Relaxed point defects in Si2CuP3 (Cmc21)

Each is one defect in a periodic cell, named by the atoms that it adds and removes. Nearby atoms may have rearranged, and its site needn't be the most stable one. Unless it was free, the lattice is the bulk crystal's, which may come from another functional.

Cu in place of one P atom (Cu13P35Si24, charge -3, atomic moments summing to 0.4 μB), relaxed in r2SCAN:
72
Lattice="-11.0011 0 0 -5.5006 -9.5717 0 0 0 12.2095" pbc="T T T"
Cu -5.529 -5.295 0.027
Si -7.372 -2.065 0.008
Cu -11.059 -8.459 0.07
Si -14.799 -8.439 0.077
Cu -11.032 -2.104 0.068
P -7.332 -8.558 2.239
Cu -14.642 -8.525 2.248
P -11.061 -8.461 2.34
P -5.439 -5.379 2.291
P -12.771 -5.305 2.295
P -9.097 -5.336 2.27
P -11.019 -2.234 2.345
P -7.434 -2.093 2.291
P -3.708 -2.128 2.274
Si -9.196 -7.473 2.994
Si -12.935 -7.441 3.05
Si -7.228 -4.264 2.974
Si -3.647 -4.277 2.997
Si -1.793 -1.14 2.98
Si -9.302 -0.978 3.021
Cu -10.921 -4.344 3.141
Cu -5.535 -1.07 3.079
Cu -5.68 -7.418 3.192
P -12.795 -7.416 5.343
P -9.119 -7.449 5.3
P -7.305 -4.274 5.288
P -3.614 -4.254 5.304
P -9.14 -1.102 5.328
P -1.836 -1.08 5.294
P -5.458 -7.461 5.387
P -10.965 -4.26 5.388
P -5.505 -1.064 5.351
Si -7.276 -8.526 6.049
Si -14.638 -8.531 6.062
Cu -10.972 -8.487 6.15
Si -12.772 -5.324 6.104
Si -9.155 -5.318 6.066
Cu -5.471 -5.289 6.14
Si -7.303 -2.151 6.072
Si -3.7 -2.116 6.06
Cu -11.013 -2.102 6.165
P -7.349 -8.534 8.347
P -14.637 -8.517 8.356
P -10.992 -8.502 8.409
P -12.832 -5.309 8.388
P -9.133 -5.324 8.381
P -5.481 -5.299 8.402
P -11.001 -2.132 8.418
P -7.338 -2.14 8.372
P -3.653 -2.125 8.375
Si -9.192 -7.452 9.136
Cu -5.498 -7.474 9.118
Si -7.278 -4.258 9.149
Si -9.192 -1.071 9.149
Si -1.791 -1.081 9.139
Si -12.788 -7.443 9.15
Cu -10.964 -4.288 9.214
Si -3.683 -4.245 9.151
Cu -5.486 -1.092 9.212
P -12.915 -7.457 11.413
P -9.19 -7.445 11.434
P -5.552 -7.425 11.362
P -7.357 -4.211 11.448
P -3.65 -4.247 11.439
P -1.866 -1.062 11.435
P -9.203 -0.995 11.417
P -11.005 -4.258 11.478
P -5.535 -1.046 11.479
Si -7.304 -8.487 12.157
Si -12.795 -5.354 12.206
Si -9.201 -5.306 12.189
Si -3.737 -2.106 12.185

Cu in place of one Si atom (Cu13P36Si23, charge -3), relaxed in r2SCAN:
72
Lattice="-11.0011 0 0 -5.5006 -9.5717 0 0 0 12.2095" pbc="T T T"
Cu -14.672 -8.511 0.035
Cu -11.029 -8.472 0.051
Cu -5.499 -5.308 0.054
Cu -11.02 -2.088 0.054
P -7.346 -8.501 2.247
P -12.831 -5.355 2.247
P -9.146 -5.32 2.249
P -7.375 -2.121 2.239
P -3.655 -2.134 2.246
P -14.665 -8.498 2.269
P -11.014 -8.503 2.318
P -5.49 -5.342 2.311
P -10.979 -2.111 2.323
Si -12.851 -7.495 3.043
Si -9.198 -7.452 3.011
Si -7.282 -4.253 2.994
Si -3.679 -4.267 2.994
Si -1.791 -1.067 2.992
Cu -5.496 -7.488 3.145
Cu -10.984 -4.287 3.081
Cu -5.495 -1.107 3.075
Si -9.19 -0.985 3.052
P -12.845 -7.44 5.343
P -9.156 -7.437 5.313
P -7.342 -4.256 5.306
P -3.641 -4.255 5.305
P -5.511 -1.078 5.348
P -1.856 -1.059 5.303
P -5.509 -7.455 5.397
P -11 -4.259 5.352
P -9.158 -1.066 5.35
Si -14.701 -8.502 6.133
Cu -11.006 -8.493 6.142
Si -7.312 -8.516 6.095
Si -12.796 -5.325 6.096
Si -9.2 -5.307 6.078
Cu -5.505 -5.282 6.148
Cu -11.033 -2.103 6.147
Si -7.31 -2.141 6.095
Si -3.706 -2.121 6.073
P -14.654 -8.51 8.414
P -11.005 -8.499 8.4
P -7.353 -8.516 8.384
P -12.837 -5.32 8.381
P -9.145 -5.319 8.378
P -5.487 -5.322 8.408
P -11.001 -2.114 8.406
P -7.352 -2.137 8.38
P -3.655 -2.129 8.377
Si -9.212 -7.449 9.149
Si -7.276 -4.27 9.147
Si -3.692 -4.256 9.149
Si -1.791 -1.079 9.149
Cu -5.52 -7.473 9.231
Si -12.78 -7.442 9.201
Cu -10.976 -4.271 9.203
Si -9.196 -1.075 9.206
Cu -5.485 -1.09 9.2
P -12.875 -7.455 11.423
P -9.194 -7.448 11.431
P -7.31 -4.267 11.433
P -3.633 -4.26 11.437
P -9.178 -1.021 11.429
P -1.855 -1.037 11.441
P -5.487 -7.448 11.491
P -10.989 -4.214 11.475
P -5.536 -1.058 11.471
Si -7.269 -8.427 12.125
Si -12.753 -5.38 12.129
Si -9.198 -5.3 12.146
Si -7.393 -2.114 12.119
Si -3.722 -2.111 12.149

Cu in place of one Si atom (Cu13P36Si23, charge -2, atomic moments summing to 0.7 μB), relaxed in r2SCAN:
72
Lattice="-11.0011 0 0 -5.5006 -9.5717 0 0 0 12.2095" pbc="T T T"
Cu -14.653 -8.553 0.026
Cu -11.057 -8.46 0.034
Cu -5.505 -5.292 0.061
Cu -11.012 -2.087 0.058
P -7.369 -2.127 2.25
P -14.676 -8.513 2.277
P -11.026 -8.503 2.308
P -7.348 -8.505 2.264
P -12.842 -5.344 2.253
P -9.152 -5.319 2.258
P -5.493 -5.34 2.318
P -10.984 -2.119 2.324
P -3.658 -2.128 2.256
Si -12.861 -7.486 3.037
Si -9.21 -7.451 3.014
Si -7.287 -4.258 3.007
Si -3.688 -4.26 3.006
Si -1.792 -1.072 3.004
Cu -5.5 -7.487 3.146
Cu -10.99 -4.289 3.081
Cu -5.497 -1.101 3.076
Si -9.191 -1.003 3.058
P -12.846 -7.438 5.338
P -9.159 -7.44 5.315
P -11 -4.254 5.349
P -7.34 -4.259 5.314
P -3.651 -4.248 5.312
P -5.51 -1.068 5.347
P -1.852 -1.059 5.311
P -5.504 -7.448 5.397
P -9.159 -1.073 5.351
Si -14.699 -8.505 6.116
Cu -11.01 -8.487 6.146
Si -7.307 -8.512 6.089
Si -12.799 -5.317 6.081
Si -9.204 -5.307 6.074
Cu -11.032 -2.104 6.147
Si -7.304 -2.14 6.089
Si -3.708 -2.113 6.072
Cu -5.505 -5.284 6.159
P -14.646 -8.522 8.399
P -11.001 -8.502 8.405
P -7.344 -8.514 8.385
P -12.836 -5.309 8.368
P -9.145 -5.32 8.376
P -5.483 -5.33 8.418
P -11 -2.12 8.402
P -7.337 -2.143 8.374
P -3.652 -2.125 8.375
Si -9.205 -7.449 9.145
Si -7.277 -4.275 9.143
Si -3.692 -4.25 9.143
Si -1.787 -1.077 9.143
Cu -5.499 -7.488 9.231
Si -12.783 -7.432 9.164
Cu -10.976 -4.273 9.196
Si -9.186 -1.091 9.183
Cu -5.482 -1.092 9.201
P -9.18 -7.451 11.439
P -12.895 -7.424 11.401
P -7.319 -4.275 11.435
P -3.65 -4.239 11.434
P -9.157 -1.062 11.409
P -1.847 -1.042 11.437
P -5.47 -7.41 11.481
P -10.993 -4.219 11.462
P -5.533 -1.056 11.468
Si -12.782 -5.344 12.147
Si -7.376 -2.129 12.14
Si -7.253 -8.456 12.158
Si -9.207 -5.301 12.162
Si -3.72 -2.098 12.164

Si in place of one Cu atom (Cu11P36Si25, charge +3), loosely relaxed in r2SCAN:
72
Lattice="-11.0011 0 0 -5.5006 -9.5717 0 0 0 12.2095" pbc="T T T"
Cu -11.012 -8.469 0.043
Cu -5.512 -5.299 0.039
Cu -11.008 -2.089 0.035
P -14.631 -8.527 2.259
P -10.992 -8.526 2.292
P -7.367 -8.515 2.264
P -12.826 -5.32 2.25
P -9.186 -5.305 2.253
P -5.507 -5.288 2.28
P -10.999 -2.158 2.283
P -7.318 -2.12 2.255
P -3.663 -2.13 2.265
Si -12.745 -7.416 3.058
Si -9.253 -7.389 3.068
Si -5.502 -7.424 3.113
Cu -10.997 -4.291 3.121
Si -3.627 -4.251 3.068
Si -7.377 -4.247 3.066
Si -9.214 -1.135 3.071
Cu -5.476 -1.095 3.106
Si -1.771 -1.14 3.066
P -12.82 -7.434 5.338
P -9.191 -7.422 5.341
P -7.359 -4.255 5.342
P -3.658 -4.261 5.342
P -9.16 -1.098 5.346
P -1.841 -1.097 5.345
P -5.502 -7.451 5.387
P -11.009 -4.233 5.375
P -5.497 -1.057 5.359
Si -14.631 -8.543 6.069
Si -7.381 -8.549 6.069
Si -12.797 -5.308 6.109
Si -9.225 -5.289 6.112
Cu -5.521 -5.293 6.135
Si -7.277 -2.13 6.103
Si -3.722 -2.122 6.104
Cu -11.015 -8.495 6.169
Cu -11.014 -2.095 6.188
P -14.665 -8.513 8.356
P -10.999 -8.53 8.42
P -7.337 -8.512 8.353
P -12.838 -5.32 8.39
P -9.167 -5.313 8.394
P -5.501 -5.335 8.399
P -10.999 -2.153 8.433
P -7.33 -2.133 8.389
P -3.666 -2.13 8.394
Si -12.791 -7.461 9.11
Si -9.203 -7.446 9.117
Si -7.293 -4.274 9.119
Si -3.703 -4.262 9.126
Si -9.2 -1.075 9.115
Si -1.789 -1.082 9.112
Cu -5.487 -7.481 9.175
Cu -10.992 -4.294 9.215
Cu -5.487 -1.098 9.218
P -12.837 -7.441 11.417
P -9.165 -7.432 11.42
P -5.501 -7.41 11.439
P -7.341 -4.249 11.421
P -3.664 -4.243 11.424
P -9.161 -1.06 11.418
P -1.831 -1.06 11.421
P -11.007 -4.231 11.464
P -5.495 -1.039 11.473
Si -14.712 -8.486 12.108
Si -7.293 -8.495 12.111
Si -12.804 -5.31 12.156
Si -9.211 -5.292 12.155
Si -7.293 -2.12 12.154
Si -3.701 -2.107 12.166

Si in place of one Cu atom (Cu11P36Si25, charge +2, atomic moments summing to 0.4 μB), loosely relaxed in r2SCAN:
72
Lattice="-11.0011 0 0 -5.5006 -9.5717 0 0 0 12.2095" pbc="T T T"
Cu -11.015 -8.476 0.049
Cu -5.511 -5.301 0.044
Cu -11.005 -2.094 0.038
P -7.377 -8.588 2.255
P -14.69 -8.488 2.277
P -11.016 -8.533 2.3
P -12.832 -5.312 2.26
P -9.166 -5.328 2.262
P -5.457 -5.259 2.291
P -11.005 -2.164 2.289
P -7.335 -2.11 2.261
P -3.666 -2.115 2.277
Si -9.236 -7.432 3.045
Si -7.349 -4.253 3.05
Si -1.798 -1.145 3.032
Si -12.777 -7.411 3.053
Si -5.575 -7.346 3.123
Cu -10.983 -4.301 3.113
Si -3.634 -4.226 3.056
Si -9.237 -1.112 3.065
Cu -5.495 -1.098 3.116
P -12.816 -7.435 5.336
P -9.17 -7.425 5.324
P -7.352 -4.26 5.332
P -3.653 -4.259 5.327
P -9.161 -1.086 5.342
P -1.84 -1.094 5.32
P -5.482 -7.436 5.374
P -11.007 -4.237 5.369
P -5.499 -1.058 5.367
Si -14.635 -8.531 6.078
Si -7.353 -8.548 6.051
Si -12.799 -5.309 6.104
Si -9.219 -5.293 6.099
Cu -5.511 -5.285 6.136
Si -7.284 -2.134 6.094
Si -3.711 -2.124 6.088
Cu -11.001 -8.488 6.161
Cu -11.015 -2.095 6.178
P -7.33 -8.517 8.345
P -14.657 -8.516 8.369
P -10.993 -8.525 8.415
P -12.836 -5.324 8.389
P -9.163 -5.316 8.387
P -5.493 -5.33 8.4
P -10.99 -2.151 8.427
P -7.33 -2.135 8.385
P -3.66 -2.133 8.383
Si -12.786 -7.463 9.122
Si -9.195 -7.447 9.118
Si -7.289 -4.274 9.122
Si -3.696 -4.26 9.136
Si -9.195 -1.074 9.129
Si -1.784 -1.088 9.11
Cu -5.486 -7.48 9.179
Cu -10.988 -4.295 9.215
Cu -5.482 -1.098 9.21
P -12.84 -7.443 11.429
P -9.164 -7.442 11.422
P -5.522 -7.415 11.447
P -7.339 -4.25 11.426
P -3.664 -4.244 11.435
P -9.157 -1.054 11.432
P -1.834 -1.071 11.419
P -11.002 -4.241 11.468
P -5.493 -1.046 11.469
Si -14.726 -8.476 12.128
Si -7.304 -8.519 12.136
Si -12.802 -5.312 12.169
Si -9.205 -5.302 12.165
Si -7.292 -2.119 12.168
Si -3.7 -2.106 12.186
